Relaxed crystal structures

Cs2PbCl6 (P-3m1), relaxed in r2SCAN+rVV10:
{"group": "P-3m1", "cell": {"a": 7.277, "c": 6.026}, "sites": [["Cs", "2d", "1/3", "2/3", 0.7388], ["Pb", "1a", 0, 0, 0], ["Cl", "6i", 0.1675, -0.1675, 0.2355]]}

K2GeCl6 (P-3m1), relaxed in r2SCAN+rVV10:
{"group": "P-3m1", "cell": {"a": 6.743, "c": 5.784}, "sites": [["K", "2d", "1/3", "2/3", 0.7683], ["Ge", "1a", 0, 0, 0], ["Cl", "6i", 0.1623, -0.1623, 0.2264]]}

K2PbCl6 (P-31m), relaxed in r2SCAN+rVV10:
{"group": "P-31m", "cell": {"a": 7.262, "c": 6.2}, "sites": [["K", "2d", "1/3", "2/3", 0.5], ["Pb", "1a", 0, 0, 0], ["Cl", "6k", 0.2909, 0, 0.2285]]}

K2PbCl6 (P312), relaxed in r2SCAN+rVV10:
{"group": "P312", "cell": {"a": 7.398, "c": 6.235}, "sites": [["K", "1c", "1/3", "2/3", 0], ["K", "1f", "2/3", "1/3", 0.5], ["Pb", "1a", 0, 0, 0], ["Cl", "6l", 0.2805, -0.0008, 0.2362]]}

K2PbCl6 (P-3), relaxed in r2SCAN+rVV10:
{"group": "P-3", "cell": {"a": 7.082, "c": 5.709}, "sites": [["K", "2d", "1/3", "2/3", 0.7659], ["Pb", "1a", 0, 0, 0], ["Cl", "6g", 0.2223, -0.1217, 0.241]]}

Na2PbCl6 (P312), relaxed in r2SCAN:
{"group": "P312", "cell": {"a": 6.793, "c": 6.149}, "sites": [["Na", "1c", "1/3", "2/3", 0], ["Na", "1f", "2/3", "1/3", 0.5], ["Pb", "1a", 0, 0, 0], ["Cl", "6l", 0.3048, -0.0058, 0.2387]]}
